Relaxed crystal structures

CeFe4P12 (Im-3), relaxed in r2SCAN:
{"group": "Im-3", "cell": {"a": 7.761}, "sites": [["Ce", "2a", 0, 0, 0], ["Fe", "8c", 0.25, 0.25, 0.25], ["P", "24g", 0, 0.151, 0.3513]]}

CeOs4P12 (Im-3), relaxed in r2SCAN:
{"group": "Im-3", "cell": {"a": 8.09}, "sites": [["Ce", "2a", 0, 0, 0], ["Os", "8c", 0.25, 0.25, 0.25], ["P", "24g", 0, 0.1432, 0.3557]]}

CeRu4P12 (Im-3), relaxed in r2SCAN:
{"group": "Im-3", "cell": {"a": 8.065}, "sites": [["Ce", "2a", 0, 0, 0], ["Ru", "8c", 0.25, 0.25, 0.25], ["P", "24g", 0, 0.1436, 0.3567]]}

CeOs4P12 (Im-3), relaxed in PBEsol:
{"group": "Im-3", "cell": {"a": 8.046}, "sites": [["Ce", "2a", 0, 0, 0], ["Os", "8c", 0.25, 0.25, 0.25], ["P", "24g", 0, 0.1438, 0.3548]]}

CeAu4Si12 (Im-3), relaxed in r2SCAN:
{"group": "Im-3", "cell": {"a": 8.475}, "sites": [["Ce", "2a", 0, 0, 0], ["Au", "8c", 0.25, 0.25, 0.25], ["Si", "24g", 0, 0.1447, 0.3609]]}
